Relaxed structures from a DFT study of interstitial Zr in Zr4Al3 (P6/mmm)

They can include metastable forms and reference structures, such as a clean host or a free molecule. Learned potentials proposed many of the starting structures, and made any amorphous part.

A periodic cell (Al48Zr65), relaxed in r2SCAN:
113
Lattice="5.443 -9.4276 0 -5.443 -9.4276 0 0 0 -21.5278" pbc="T T T"
Zr 5.442 -9.424 -20.198
Zr 2.718 -4.724 -20.209
Zr 0.002 -9.435 -20.131
Zr -2.714 -4.709 -20.149
Zr -2.747 -11.028 -18.957
Zr -0.009 -15.709 -18.916
Zr 0.038 -12.581 -18.935
Zr 2.71 -10.991 -18.869
Zr 2.748 -7.854 -18.898
Zr -2.716 -7.821 -18.907
Zr -0.005 -6.28 -18.86
Zr 0 -3.135 -18.876
Zr 2.738 -4.747 -17.656
Zr 2.726 -14.112 -17.561
Zr 5.405 -9.441 -17.644
Zr 0.011 -9.452 -17.431
Al -1.414 -12.013 -16.564
Al -2.923 -9.41 -16.519
Al 2.879 -9.409 -16.279
Al 1.495 -6.913 -16.314
Al -1.297 -16.475 -16.18
Al 1.356 -16.463 -16.244
Al 0.028 -14.156 -16.195
Al 0.017 -4.691 -16.154
Al -4.054 -11.79 -16.122
Al 4.091 -11.764 -16.148
Al 1.304 -11.738 -16.116
Zr -1.294 -7.239 -15.953
Zr -2.63 -14.073 -14.738
Zr 2.704 -14.057 -14.75
Zr -1.12 -10.206 -14.661
Zr -5.357 -9.406 -14.75
Al 0.967 -8.782 -14.719
Zr 2.66 -10.95 -13.472
Zr 0.045 -15.689 -13.428
Zr 0.003 -12.658 -13.379
Zr 0.068 -6.276 -13.397
Zr -0.034 -3.141 -13.421
Zr -2.787 -7.885 -13.334
Zr 2.956 -7.736 -13.341
Zr -2.948 -11.136 -13.168
Zr -0.025 -9.427 -12.172
Zr 2.721 -14.135 -12.15
Zr 5.434 -9.434 -12.118
Zr 2.709 -4.733 -12.109
Al -1.341 -16.489 -10.686
Al 0.003 -14.143 -10.71
Al -1.366 -11.796 -10.676
Al 1.352 -11.776 -10.748
Al 4.058 -11.783 -10.746
Al -2.734 -9.434 -10.667
Al 2.716 -9.422 -10.747
Al -4.081 -7.072 -10.708
Al -1.357 -7.077 -10.73
Al 1.367 -7.082 -10.738
Al -0.01 -4.722 -10.733
Al 1.319 -2.377 -10.639
Zr 0.02 -9.42 -9.355
Zr 2.718 -14.14 -9.346
Zr 5.435 -9.434 -9.312
Zr 2.717 -4.714 -9.312
Zr 2.713 -11.001 -8.061
Zr -0.006 -6.29 -8.056
Zr -0.001 -15.714 -8.048
Zr -0.001 -12.572 -8.043
Zr -2.729 -11.003 -8.024
Zr -2.723 -7.859 -8.041
Zr 2.715 -7.861 -8.047
Zr -0.011 -3.15 -8.041
Zr 2.718 -14.143 -6.776
Zr -0.006 -9.432 -6.777
Zr 5.436 -9.429 -6.761
Zr 2.715 -4.721 -6.761
Al 1.359 -16.499 -5.377
Al -0.001 -14.144 -5.378
Al -1.363 -11.788 -5.374
Al 1.358 -11.787 -5.381
Al 4.076 -11.789 -5.378
Al -2.725 -9.429 -5.372
Al 2.716 -9.431 -5.38
Al -1.364 -7.073 -5.378
Al 1.355 -7.076 -5.379
Al 4.078 -7.074 -5.377
Al -0.007 -4.719 -5.377
Al 1.355 -2.361 -5.375
Zr 2.718 -14.144 -3.984
Zr -0.003 -9.429 -3.983
Zr 5.44 -9.43 -3.986
Zr 2.717 -4.718 -3.987
Zr 0.001 -15.715 -2.709
Zr 0.001 -12.572 -2.709
Zr -2.722 -11 -2.709
Zr 2.718 -11.003 -2.705
Zr -2.722 -7.858 -2.703
Zr 2.719 -7.861 -2.706
Zr -0.004 -6.288 -2.7
Zr -0.003 -3.146 -2.704
Zr 0.003 -9.426 -1.425
Zr -2.719 -4.715 -1.422
Zr 2.721 -4.717 -1.438
Zr -0.002 -0.004 -1.433
Al -1.355 -11.784 -0.051
Al 0.005 -14.143 -0.048
Al 1.364 -11.781 -0.038
Al -2.714 -9.428 -0.041
Al 2.714 -9.431 -0.029
Al -4.079 -7.067 -0.041
Al -1.354 -7.074 -0.027
Al 1.355 -7.081 -0.028
Al 4.082 -7.074 -0.044
Al -0.004 -4.716 -0.027
Al -1.363 -2.36 -0.028
Al 1.356 -2.362 -0.045

A periodic cell (Al48Zr65), relaxed in r2SCAN:
113
Lattice="5.443 -9.4276 0 -5.443 -9.4276 0 0 0 -21.5278" pbc="T T T"
Zr -2.703 -14.148 -20.167
Zr 2.708 -14.112 -20.18
Zr -5.38 -9.446 -20.175
Zr 0.026 -9.4 -20.181
Zr 3 -7.919 -19.15
Zr -0.122 -6.165 -19.083
Zr 0.008 -15.702 -18.891
Zr -0.007 -12.609 -18.872
Zr -2.749 -11.055 -18.875
Zr 2.717 -11 -18.88
Zr -2.726 -7.877 -18.904
Zr 0.009 -3.137 -18.88
Zr 2.7 -14.116 -17.575
Zr -0.169 -9.799 -17.619
Zr 5.419 -9.442 -17.567
Zr 2.643 -4.846 -17.534
Al 1.22 -7.62 -17.353
Al -0.025 -14.164 -16.153
Zr -1.283 -7.099 -16.159
Al 1.328 -16.505 -16.14
Al -1.389 -11.844 -16.13
Al 1.354 -11.812 -16.126
Al 4.07 -11.764 -16.138
Al -2.766 -9.471 -16.15
Al 2.715 -9.43 -16.103
Al 4.017 -7.084 -16.147
Al 0.013 -4.654 -16.104
Al 1.348 -2.366 -16.142
Al 1.442 -6.731 -15.196
Zr 0.05 -9.388 -14.763
Zr 2.699 -14.117 -14.72
Zr -2.587 -13.954 -14.654
Zr 5.413 -9.425 -14.725
Zr -0.017 -15.698 -13.407
Zr 0.001 -12.552 -13.424
Zr -2.723 -10.986 -13.423
Zr 2.702 -10.995 -13.412
Zr -2.744 -7.853 -13.394
Zr 0.007 -3.117 -13.4
Zr 2.845 -7.934 -13.253
Zr -0.167 -6.222 -13.196
Zr 2.684 -14.117 -12.116
Zr -5.426 -9.433 -12.134
Zr -0.002 -9.426 -12.124
Zr 2.708 -4.724 -12.097
Al -1.352 -16.493 -10.691
Al 1.35 -16.493 -10.721
Al -0.011 -14.132 -10.732
Al -4.082 -11.778 -10.734
Al -1.365 -11.78 -10.737
Al 1.352 -11.778 -10.725
Al 4.079 -11.777 -10.73
Al -2.726 -9.429 -10.726
Al 2.722 -9.44 -10.694
Al -1.388 -7.075 -10.67
Al 1.356 -7.073 -10.687
Al -0.011 -4.691 -10.681
Zr -2.721 -14.131 -9.33
Zr 2.713 -14.134 -9.327
Zr -0.006 -9.428 -9.333
Zr -0.001 -0.001 -9.329
Zr -0.002 -15.711 -8.054
Zr 0.002 -12.568 -8.058
Zr -2.724 -10.995 -8.058
Zr 2.722 -10.996 -8.054
Zr -2.723 -7.855 -8.052
Zr 0.001 -3.138 -8.052
Zr 2.721 -7.854 -8.043
Zr 0 -6.281 -8.039
Zr -2.718 -14.137 -6.774
Zr -5.439 -9.425 -6.775
Zr 0.002 -9.428 -6.779
Zr -2.719 -4.711 -6.775
Al -1.354 -16.496 -5.39
Al 0.005 -14.138 -5.387
Al -4.076 -11.782 -5.386
Al -1.356 -11.783 -5.386
Al 1.365 -11.783 -5.387
Al -2.716 -9.427 -5.386
Al 2.726 -9.428 -5.389
Al -4.077 -7.069 -5.387
Al -1.357 -7.07 -5.386
Al 1.365 -7.07 -5.388
Al 0.004 -4.711 -5.387
Al -1.356 -2.355 -5.387
Zr -2.715 -14.137 -3.997
Zr -5.434 -9.426 -4.002
Zr 0.006 -9.429 -3.997
Zr -2.716 -4.712 -3.997
Zr 0.012 -15.711 -2.725
Zr 0.013 -12.57 -2.715
Zr -2.715 -10.998 -2.714
Zr 2.729 -10.999 -2.721
Zr -2.709 -7.857 -2.719
Zr 2.73 -7.855 -2.741
Zr 0.011 -6.284 -2.733
Zr 0.011 -3.141 -2.72
Zr -5.422 -9.435 -1.451
Zr -2.705 -14.131 -1.445
Zr 0.012 -9.431 -1.431
Zr -2.712 -4.711 -1.443
Al -1.316 -16.485 -0.132
Al 0.012 -14.134 -0.051
Al 2.743 -9.448 -0.108
Al -1.362 -7.074 -0.087
Al 1.384 -7.067 -0.086
Al 0.01 -4.694 -0.09
Al -4.066 -11.79 -0.046
Al -1.349 -11.786 -0.031
Al 1.364 -11.779 -0.034
Al -2.699 -9.438 -0.036
Al -4.064 -7.071 -0.048
Al -1.349 -2.356 -0.04

A periodic cell (Al48Zr65), relaxed in r2SCAN:
113
Lattice="5.443 -9.4276 0 -5.443 -9.4276 0 0 0 -21.5278" pbc="T T T"
Zr 2.696 -14.154 -20.155
Zr -0.011 -9.445 -20.161
Zr 2.711 -4.732 -20.202
Zr 0.001 -0.028 -20.155
Zr 2.782 -7.927 -19.006
Zr -0.093 -6.268 -19.006
Zr -0.009 -15.738 -18.872
Zr -0.009 -12.598 -18.875
Zr -2.742 -11.02 -18.875
Zr 2.699 -11.026 -18.881
Zr -2.734 -7.889 -18.88
Zr -0.018 -3.163 -18.873
Zr -2.686 -14.08 -17.637
Zr 5.422 -9.454 -17.567
Zr -2.734 -4.745 -17.566
Zr 0.002 -9.424 -17.55
Al 1.45 -6.914 -16.863
Al -1.456 -11.949 -16.258
Al -0.026 -14.206 -16.157
Al 1.348 -11.871 -16.21
Al 4.052 -11.803 -16.153
Al -2.79 -9.481 -16.21
Al 2.669 -9.447 -16.227
Al -4.084 -7.106 -16.153
Al -1.352 -7.125 -16.227
Al 1.317 -2.411 -16.157
Al 4.033 -7.11 -16.127
Al -0.01 -4.775 -16.127
Zr -0.325 -9.99 -14.779
Zr 2.701 -14.158 -14.745
Zr 2.645 -4.845 -14.745
Zr -0.005 -0.025 -14.745
Zr 0.916 -7.842 -14.542
Zr 0.048 -15.702 -13.419
Zr 0.003 -12.62 -13.425
Zr -2.767 -11.021 -13.425
Zr 2.672 -10.938 -13.446
Zr -2.645 -7.869 -13.446
Zr -0.015 -3.096 -13.419
Zr 3.038 -7.788 -13.184
Zr -0.1 -5.977 -13.184
Zr -2.693 -14.091 -12.109
Zr 2.73 -14.083 -12.141
Zr -5.397 -9.391 -12.141
Zr 0.025 -9.384 -12.106
Al 0.026 -14.112 -10.722
Al -1.345 -11.756 -10.734
Al 1.372 -11.753 -10.742
Al -4.07 -11.747 -10.722
Al 4.088 -11.738 -10.729
Al -2.7 -9.401 -10.743
Al 2.742 -9.402 -10.68
Al -4.046 -7.042 -10.729
Al -1.349 -7.04 -10.68
Al 1.386 -7.027 -10.671
Al -1.309 -16.455 -10.639
Al 0.011 -4.646 -10.639
Zr -2.697 -14.099 -9.314
Zr 2.735 -14.106 -9.326
Zr -5.42 -9.399 -9.326
Zr 0.022 -9.39 -9.326
Zr 0.017 -12.549 -8.05
Zr -2.712 -10.973 -8.05
Zr 0.019 -15.687 -8.038
Zr 2.733 -10.976 -8.045
Zr -2.708 -7.834 -8.045
Zr 2.735 -7.833 -8.019
Zr 0.013 -6.262 -8.019
Zr 0.012 -3.113 -8.039
Zr -2.71 -14.121 -6.758
Zr 2.729 -14.126 -6.762
Zr -5.434 -9.413 -6.762
Zr 0.007 -9.415 -6.767
Al -1.352 -16.488 -5.371
Al 0.008 -14.129 -5.373
Al -4.076 -11.771 -5.373
Al -1.355 -11.774 -5.376
Al 1.366 -11.775 -5.375
Al 4.087 -11.774 -5.372
Al -2.717 -9.418 -5.375
Al 2.728 -9.419 -5.372
Al -4.076 -7.061 -5.372
Al -1.357 -7.061 -5.372
Al 1.366 -7.061 -5.37
Al 0.004 -4.701 -5.371
Zr -2.717 -14.133 -3.984
Zr -5.44 -9.421 -3.981
Zr 0.001 -9.426 -3.986
Zr -2.718 -4.707 -3.981
Zr 0.001 -15.715 -2.703
Zr 0.001 -12.571 -2.701
Zr -2.723 -10.998 -2.701
Zr 2.72 -11 -2.703
Zr -2.722 -7.858 -2.703
Zr 2.72 -7.86 -2.712
Zr -0.003 -6.287 -2.712
Zr -0.003 -3.143 -2.703
Zr 2.712 -14.147 -1.424
Zr -0.004 -9.434 -1.42
Zr 2.719 -4.717 -1.433
Zr -0.001 -0.011 -1.424
Al 2.717 -9.451 -0.054
Al -1.38 -7.086 -0.054
Al 1.352 -7.085 -0.062
Al 4.086 -7.084 -0.054
Al -0.014 -4.716 -0.055
Al -0.007 -14.153 -0.025
Al -1.368 -11.796 -0.025
Al 1.351 -11.799 -0.029
Al -2.729 -9.443 -0.029
Al -4.09 -7.084 -0.028
Al -1.369 -2.37 -0.028
Al 1.353 -2.368 -0.025

A periodic cell (Al48Zr65), relaxed in r2SCAN:
113
Lattice="5.443 -9.4276 0 -5.443 -9.4276 0 0 0 -21.5278" pbc="T T T"
Zr 2.7 -14.133 -20.201
Zr 5.425 -9.413 -20.201
Zr 2.691 -4.696 -20.152
Zr -0.026 -9.413 -20.137
Zr -0.08 -12.583 -18.962
Zr 2.705 -10.989 -18.951
Zr 2.693 -7.781 -18.962
Zr -0.02 -15.701 -18.907
Zr -2.748 -10.995 -18.88
Zr -2.739 -7.846 -18.888
Zr -0.017 -6.264 -18.88
Zr -0.026 -3.128 -18.877
Zr -5.395 -9.409 -17.642
Zr -2.713 -4.765 -17.642
Zr 2.68 -4.69 -17.566
Zr 0.029 -9.444 -17.485
Al 1.339 -12.035 -16.64
Al 2.928 -9.284 -16.64
Al -2.902 -9.419 -16.292
Al -1.458 -6.919 -16.292
Al 1.312 -16.47 -16.174
Al -1.37 -16.445 -16.173
Al -0.051 -14.159 -16.173
Al -1.34 -11.724 -16.113
Al 3.988 -11.73 -16.117
Al 1.319 -7.119 -16.113
Al -0.036 -4.674 -16.149
Al 1.308 -2.346 -16.149
Zr 2.704 -4.704 -14.756
Zr 2.65 -14.041 -14.744
Zr 1.464 -10.273 -14.698
Zr 5.32 -9.415 -14.744
Zr -0.726 -9.009 -14.743
Zr 0.005 -15.716 -13.445
Zr 0.012 -12.604 -13.397
Zr -2.739 -11.024 -13.415
Zr -2.78 -7.822 -13.397
Zr 2.757 -7.849 -13.397
Zr 0.013 -6.257 -13.415
Zr 0.069 -3.182 -13.401
Zr 3.024 -11.173 -13.054
Zr -2.687 -14.162 -12.151
Zr 0.092 -9.481 -12.103
Zr -5.378 -9.43 -12.11
Zr -2.687 -4.769 -12.11
Al -1.326 -16.513 -10.726
Al 0.03 -14.164 -10.726
Al -4.034 -11.805 -10.713
Al -1.327 -11.807 -10.728
Al -2.681 -9.444 -10.729
Al -4.057 -7.085 -10.718
Al -1.326 -7.098 -10.729
Al 1.397 -7.088 -10.728
Al 0.042 -4.745 -10.713
Al 1.397 -11.826 -10.649
Al 2.776 -9.438 -10.649
Al -1.277 -2.405 -10.582
Zr -2.682 -14.164 -9.334
Zr -5.399 -9.44 -9.314
Zr 0.035 -9.448 -9.337
Zr -2.688 -4.745 -9.313
Zr 0.023 -15.726 -8.046
Zr 0.023 -12.586 -8.038
Zr -2.692 -11.014 -8.045
Zr 2.748 -11.014 -8.008
Zr -2.699 -7.87 -8.05
Zr 2.747 -7.868 -8.038
Zr 0.027 -6.303 -8.045
Zr 0.037 -3.164 -8.027
Zr -2.704 -14.152 -6.768
Zr -5.423 -9.435 -6.759
Zr 0.013 -9.435 -6.77
Zr -2.705 -4.728 -6.759
Al -1.349 -16.503 -5.375
Al 0.01 -14.149 -5.375
Al -4.068 -11.792 -5.371
Al -1.35 -11.792 -5.376
Al 1.371 -11.792 -5.369
Al -2.709 -9.434 -5.375
Al 2.733 -9.433 -5.369
Al -4.07 -7.078 -5.377
Al -1.349 -7.079 -5.375
Al 1.373 -7.076 -5.376
Al 0.014 -4.723 -5.371
Al -1.347 -2.365 -5.366
Zr -2.715 -14.145 -3.984
Zr -5.435 -9.431 -3.985
Zr 0.004 -9.43 -3.985
Zr -2.714 -4.719 -3.985
Zr -0.003 -15.711 -2.71
Zr -0.003 -12.568 -2.71
Zr -2.722 -10.998 -2.703
Zr 2.717 -10.996 -2.707
Zr -2.721 -7.856 -2.706
Zr 2.718 -7.855 -2.71
Zr -0.001 -6.285 -2.703
Zr 0 -3.142 -2.702
Zr 2.714 -14.138 -1.433
Zr -0.01 -9.422 -1.42
Zr 5.437 -9.423 -1.433
Zr 2.709 -4.707 -1.428
Al -0.018 -14.138 -0.053
Al 1.34 -11.773 -0.052
Al 2.701 -9.415 -0.052
Al 4.07 -7.057 -0.053
Al 1.35 -16.492 -0.037
Al -1.382 -11.772 -0.045
Al 4.071 -11.778 -0.041
Al -2.732 -9.421 -0.03
Al -1.372 -7.065 -0.03
Al 1.339 -7.059 -0.045
Al -0.013 -4.704 -0.029
Al 1.345 -2.35 -0.029

A periodic cell (Al48Zr65), relaxed in r2SCAN:
113
Lattice="5.443 -9.4276 0 -5.443 -9.4276 0 0 0 -21.5278" pbc="T T T"
Zr -5.412 -9.432 -20.156
Zr 0.016 -9.437 -20.203
Zr -2.706 -4.723 -20.162
Zr 2.725 -4.734 -20.156
Zr -0.056 -12.633 -19.008
Zr 2.819 -10.973 -19.007
Zr 0.028 -15.731 -18.882
Zr -2.707 -11.015 -18.873
Zr -2.707 -7.876 -18.876
Zr 2.744 -7.868 -18.874
Zr 0.025 -6.298 -18.877
Zr 0.018 -3.167 -18.882
Zr -2.695 -14.159 -17.568
Zr 2.725 -14.13 -17.551
Zr -5.426 -9.45 -17.568
Zr -0.03 -9.357 -17.638
Al 1.276 -11.62 -16.864
Al -1.26 -7.227 -16.259
Al -1.325 -16.508 -16.154
Al 0.057 -14.152 -16.228
Al -2.691 -9.484 -16.158
Al -4.065 -7.148 -16.211
Al 1.41 -7.117 -16.158
Al 0.074 -4.759 -16.211
Al -1.364 -2.403 -16.228
Al 1.367 -2.384 -16.154
Al -1.306 -11.815 -16.128
Al 2.736 -9.481 -16.128
Zr -2.391 -5.267 -14.78
Zr 0.081 -9.55 -14.745
Zr -5.418 -9.436 -14.746
Zr 2.732 -4.731 -14.746
Zr 1.811 -12.546 -14.543
Zr 0.055 -15.643 -13.447
Zr -2.764 -10.979 -13.42
Zr -2.719 -7.898 -13.426
Zr 2.742 -7.801 -13.42
Zr 0.05 -6.299 -13.426
Zr -0.072 -3.146 -13.447
Zr -0.312 -12.494 -13.185
Zr 2.827 -10.682 -13.185
Zr -0.003 -18.788 -12.142
Zr 2.702 -14.088 -12.107
Zr -0.023 -9.369 -12.11
Zr 2.68 -4.669 -12.142
Al 1.354 -16.458 -10.744
Al -1.362 -16.444 -10.73
Al -0.015 -14.107 -10.681
Al 1.341 -11.732 -10.672
Al 4.076 -11.745 -10.681
Al -2.742 -9.39 -10.723
Al -1.372 -7.033 -10.735
Al 1.354 -7.025 -10.723
Al -0.016 -4.679 -10.744
Al 1.329 -2.32 -10.729
Al -1.408 -11.732 -10.64
Al 2.716 -9.352 -10.64
Zr -0.008 -18.811 -9.327
Zr -2.74 -14.104 -9.327
Zr 2.705 -14.095 -9.327
Zr -0.019 -9.376 -9.315
Zr -2.733 -7.827 -8.051
Zr -0.004 -6.251 -8.051
Zr -0.007 -15.682 -8.046
Zr -0.008 -12.538 -8.02
Zr -2.735 -10.965 -8.04
Zr 2.714 -10.967 -8.02
Zr 2.715 -7.819 -8.04
Zr -0.008 -3.112 -8.046
Zr -0.002 -18.831 -6.763
Zr -2.726 -14.119 -6.763
Zr 2.72 -14.12 -6.768
Zr -0.006 -9.399 -6.759
Al -1.36 -16.479 -5.374
Al 1.36 -16.48 -5.376
Al -0.001 -14.124 -5.373
Al -4.084 -11.766 -5.374
Al -1.364 -11.766 -5.372
Al 1.36 -11.766 -5.371
Al 4.084 -11.766 -5.373
Al -2.724 -9.407 -5.374
Al 2.723 -9.406 -5.372
Al -1.362 -7.051 -5.377
Al 1.36 -7.049 -5.374
Al 0 -4.695 -5.376
Zr 0.002 -18.84 -3.982
Zr -2.72 -14.127 -3.982
Zr 2.726 -14.131 -3.987
Zr 0.001 -9.411 -3.985
Zr 0.007 -15.705 -2.704
Zr 0.006 -12.565 -2.713
Zr -2.717 -10.993 -2.704
Zr 2.729 -10.993 -2.713
Zr -2.718 -7.848 -2.703
Zr 2.729 -7.848 -2.704
Zr 0.007 -6.276 -2.703
Zr 0.006 -3.136 -2.704
Zr -2.716 -14.144 -1.425
Zr -5.428 -9.425 -1.425
Zr 0.007 -9.422 -1.434
Zr -2.713 -4.711 -1.42
Al 0.009 -14.157 -0.055
Al -1.36 -11.789 -0.056
Al 1.375 -11.791 -0.063
Al 2.741 -9.422 -0.056
Al -1.337 -2.364 -0.055
Al -1.348 -16.503 -0.029
Al -4.069 -11.789 -0.029
Al -2.71 -9.431 -0.026
Al -4.068 -7.076 -0.03
Al -1.349 -7.074 -0.026
Al 1.373 -7.074 -0.026
Al 0.013 -4.72 -0.03

A periodic cell (Al48Zr65), relaxed in r2SCAN:
113
Lattice="5.443 -9.4276 0 -5.443 -9.4276 0 0 0 -21.5278" pbc="T T T"
Zr 5.424 -9.441 -20.197
Zr 2.699 -4.721 -20.198
Zr 2.69 -14.158 -20.149
Zr -0.027 -9.442 -20.134
Zr 2.692 -11.073 -18.959
Zr -0.081 -6.271 -18.96
Zr -0.027 -15.727 -18.874
Zr -0.018 -12.59 -18.878
Zr -2.741 -11.009 -18.885
Zr -2.749 -7.86 -18.878
Zr 2.704 -7.865 -18.948
Zr -0.021 -3.153 -18.905
Zr 2.679 -14.165 -17.564
Zr -2.715 -14.089 -17.639
Zr -5.397 -9.445 -17.638
Zr 0.026 -9.411 -17.483
Al 2.925 -9.571 -16.636
Al 1.338 -6.819 -16.638
Al -1.46 -11.936 -16.289
Al -2.903 -9.435 -16.29
Al -0.052 -4.695 -16.17
Al -1.372 -2.409 -16.171
Al 1.311 -2.384 -16.171
Al 1.307 -16.509 -16.146
Al -0.037 -14.181 -16.147
Al 1.317 -11.736 -16.11
Al -1.341 -7.13 -16.11
Al 3.986 -7.125 -16.114
Zr 2.702 -14.15 -14.753
Zr -0.727 -9.846 -14.74
Zr 5.319 -9.439 -14.741
Zr 1.462 -8.579 -14.694
Zr 2.648 -4.814 -14.742
Zr 0.069 -15.672 -13.398
Zr 0.011 -12.597 -13.413
Zr -2.78 -11.032 -13.394
Zr 2.755 -11.004 -13.395
Zr -2.74 -7.83 -13.412
Zr 0.011 -6.249 -13.393
Zr 0.004 -3.138 -13.443
Zr 3.024 -7.681 -13.051
Zr -2.688 -14.085 -12.107
Zr -5.378 -9.424 -12.107
Zr 0.091 -9.373 -12.101
Zr -2.687 -4.693 -12.149
Al 0.041 -14.109 -10.71
Al -4.058 -11.769 -10.715
Al -1.327 -11.757 -10.726
Al 1.396 -11.766 -10.726
Al -2.682 -9.411 -10.726
Al -4.035 -7.049 -10.71
Al -1.328 -7.047 -10.725
Al 0.029 -4.691 -10.723
Al -1.327 -2.342 -10.723
Al -1.278 -16.449 -10.579
Al 2.775 -9.416 -10.646
Al 1.396 -7.028 -10.646
Zr -2.689 -14.109 -9.311
Zr -5.4 -9.414 -9.311
Zr 0.035 -9.407 -9.335
Zr -2.683 -4.69 -9.331
Zr 0.036 -15.69 -8.024
Zr 0.026 -12.551 -8.043
Zr -2.699 -10.985 -8.047
Zr 2.746 -10.986 -8.035
Zr -2.693 -7.841 -8.042
Zr 2.747 -7.84 -8.006
Zr 0.022 -6.268 -8.035
Zr 0.022 -3.129 -8.043
Zr -2.706 -14.127 -6.756
Zr -5.424 -9.419 -6.756
Zr 0.012 -9.42 -6.768
Zr -2.705 -4.703 -6.765
Al -1.348 -16.489 -5.364
Al 0.013 -14.132 -5.368
Al -4.071 -11.777 -5.374
Al -1.35 -11.776 -5.372
Al 1.371 -11.778 -5.373
Al -2.71 -9.42 -5.372
Al 2.732 -9.422 -5.367
Al -4.069 -7.063 -5.368
Al -1.351 -7.063 -5.373
Al 1.37 -7.063 -5.366
Al 0.009 -4.706 -5.372
Al -1.351 -2.351 -5.372
Zr -2.715 -14.135 -3.982
Zr -5.436 -9.423 -3.982
Zr 0.003 -9.425 -3.982
Zr -2.716 -4.709 -3.981
Zr -0.002 -15.712 -2.699
Zr -0.002 -12.569 -2.7
Zr -2.722 -10.998 -2.703
Zr 2.717 -11 -2.707
Zr -2.723 -7.856 -2.7
Zr 2.716 -7.858 -2.704
Zr -0.004 -6.287 -2.707
Zr -0.004 -3.143 -2.707
Zr 2.708 -14.148 -1.425
Zr -0.011 -9.433 -1.416
Zr 5.436 -9.432 -1.431
Zr 2.713 -4.716 -1.431
Al 1.344 -16.504 -0.026
Al -0.014 -14.151 -0.026
Al -1.373 -11.789 -0.028
Al 1.338 -11.796 -0.042
Al 4.069 -11.798 -0.05
Al -2.733 -9.434 -0.028
Al 2.7 -9.44 -0.049
Al -1.383 -7.083 -0.042
Al 1.338 -7.082 -0.049
Al 4.07 -7.076 -0.038
Al -0.019 -4.717 -0.05
Al 1.349 -2.362 -0.035

A periodic cell (Al48Zr65), relaxed in r2SCAN:
113
Lattice="5.443 -9.4276 0 -5.443 -9.4276 0 0 0 -21.5278" pbc="T T T"
Zr 0.007 -18.835 -20.153
Zr -2.71 -14.121 -20.162
Zr 2.726 -14.121 -20.162
Zr 0.007 -9.414 -20.15
Zr 0.007 -15.687 -18.874
Zr 0.008 -12.544 -18.871
Zr -2.712 -10.966 -18.875
Zr 2.727 -10.966 -18.875
Zr -2.716 -7.828 -18.883
Zr 2.732 -7.828 -18.883
Zr 0.008 -6.255 -18.912
Zr 0.008 -3.1 -18.894
Zr 0.008 -18.81 -17.587
Zr -2.703 -14.097 -17.607
Zr 2.718 -14.097 -17.607
Zr 0.007 -9.387 -17.583
Al -1.371 -7.019 -16.272
Al 1.386 -7.019 -16.272
Al 0.008 -4.617 -16.34
Al -1.349 -16.461 -16.195
Al 1.364 -16.461 -16.195
Al 0.007 -14.113 -16.203
Al -4.068 -11.732 -16.208
Al -1.347 -11.741 -16.192
Al 1.362 -11.741 -16.192
Al 4.083 -11.732 -16.208
Al -2.717 -9.387 -16.193
Al 2.732 -9.388 -16.192
Zr 0.007 -18.815 -14.769
Zr -2.683 -14.083 -14.811
Zr 2.698 -14.084 -14.811
Zr 0.007 -9.321 -14.817
Zr 0.008 -5.935 -13.869
Zr 0.007 -15.707 -13.475
Zr 0.007 -12.637 -13.523
Zr -2.744 -11.002 -13.505
Zr 2.759 -11.002 -13.505
Zr -2.738 -7.829 -13.524
Zr 2.752 -7.829 -13.524
Zr 0.008 -3.063 -13.52
Zr 0.008 -10.262 -12.177
Zr 0.006 -7.733 -12.224
Zr -2.663 -4.828 -12.176
Zr 2.678 -4.827 -12.176
Zr 0.008 -0.021 -12.165
Al -2.652 -9.441 -10.808
Al 2.667 -9.441 -10.807
Al 0.008 -4.824 -10.803
Al -1.336 -2.409 -10.771
Al 1.352 -2.409 -10.771
Al -1.312 -16.534 -10.748
Al 1.327 -16.534 -10.748
Al 0.008 -14.198 -10.746
Al -1.435 -11.945 -10.63
Al 1.451 -11.945 -10.63
Al -1.581 -6.966 -10.279
Al 1.596 -6.966 -10.28
Zr 0.008 -9.395 -9.435
Zr 0.007 -0.049 -9.354
Zr -2.674 -14.109 -9.28
Zr 2.689 -14.109 -9.279
Zr 0.008 -15.737 -8.013
Zr 0.008 -12.592 -8.033
Zr -2.724 -11.025 -8.04
Zr 2.739 -11.025 -8.04
Zr -2.765 -7.92 -7.958
Zr 2.78 -7.92 -7.958
Zr 0.008 -6.304 -7.969
Zr 0.008 -3.173 -8.044
Zr 0.008 -9.458 -6.783
Zr 0.008 -0.036 -6.769
Zr -2.717 -4.737 -6.72
Zr 2.733 -4.737 -6.72
Al 0.008 -14.155 -5.356
Al -1.352 -11.798 -5.362
Al 1.368 -11.798 -5.362
Al 0.008 -4.727 -5.352
Al -1.351 -2.374 -5.364
Al 1.366 -2.374 -5.364
Al -1.347 -16.517 -5.34
Al -2.714 -9.453 -5.348
Al 2.729 -9.453 -5.348
Al -4.081 -7.089 -5.34
Al -1.354 -7.096 -5.341
Al 1.369 -7.096 -5.341
Zr -2.713 -14.15 -3.959
Zr 0.008 -9.44 -3.974
Zr -2.715 -4.722 -3.96
Zr 0.008 -0.015 -3.965
Zr 0.008 -15.717 -2.683
Zr 0.008 -12.571 -2.687
Zr -2.714 -11 -2.69
Zr 2.729 -11 -2.69
Zr -2.713 -7.861 -2.683
Zr 2.729 -7.861 -2.683
Zr 0.008 -6.291 -2.686
Zr 0.008 -3.144 -2.691
Zr -2.713 -14.133 -1.408
Zr -5.435 -9.42 -1.409
Zr 0.008 -9.424 -1.408
Zr -2.715 -4.705 -1.408
Al -1.352 -16.487 -0.018
Al 0.008 -14.128 -0.016
Al -4.074 -11.769 -0.022
Al -1.353 -11.771 -0.018
Al 1.368 -11.771 -0.018
Al 4.089 -11.769 -0.022
Al -2.715 -9.415 -0.017
Al 2.73 -9.415 -0.017
Al -4.076 -7.059 -0.018
Al -1.355 -7.059 -0.024
Al 1.37 -7.059 -0.024
Al 0.008 -4.698 -0.027
